Relaxed crystal structures

Gd3Pd2Tl3 (P-62m), relaxed in r2SCAN:
{"group": "P-62m", "cell": {"a": 7.786, "c": 3.709}, "sites": [["Gd", "3f", 0.4146, 0, 0], ["Pd", "2d", "1/3", "2/3", 0.5], ["Tl", "3g", 0.761, 0, 0.5]]}

Gd5Pt2Sb (I4/mcm), relaxed in r2SCAN:
{"group": "I4/mcm", "cell": {"a": 7.857, "c": 13.791}, "sites": [["Gd", "4c", 0, 0, 0], ["Gd", "16l", 0.1607, 0.6607, 0.1363], ["Pt", "8h", 0.3656, 0.8656, 0], ["Sb", "4a", 0, 0, 0.25]]}

Gd5MgAl4 (P4/mmm), relaxed in r2SCAN:
{"group": "P4/mmm", "cell": {"a": 3.664, "c": 18.476}, "sites": [["Gd", "1a", 0, 0, 0], ["Gd", "2g", 0, 0, 0.1939], ["Gd", "2g", 0, 0, 0.389], ["Mg", "1d", 0.5, 0.5, 0.5], ["Al", "2h", 0.5, 0.5, 0.0967], ["Al", "2h", 0.5, 0.5, 0.2933]]}

Gd2Co2Hg (Cmmm), relaxed in r2SCAN:
{"group": "Cmmm", "cell": {"a": 3.836, "b": 13.793, "c": 3.963}, "sites": [["Gd", "4i", 0, 0.1346, 0], ["Co", "4j", 0, 0.2907, 0.5], ["Hg", "2c", 0.5, 0, 0.5]]}

Gd2MgCo2 (Cmmm), relaxed in r2SCAN:
{"group": "Cmmm", "cell": {"a": 3.844, "b": 14.439, "c": 3.993}, "sites": [["Gd", "4i", 0, 0.1405, 0], ["Co", "4j", 0, 0.2889, 0.5], ["Mg", "2c", 0.5, 0, 0.5]]}
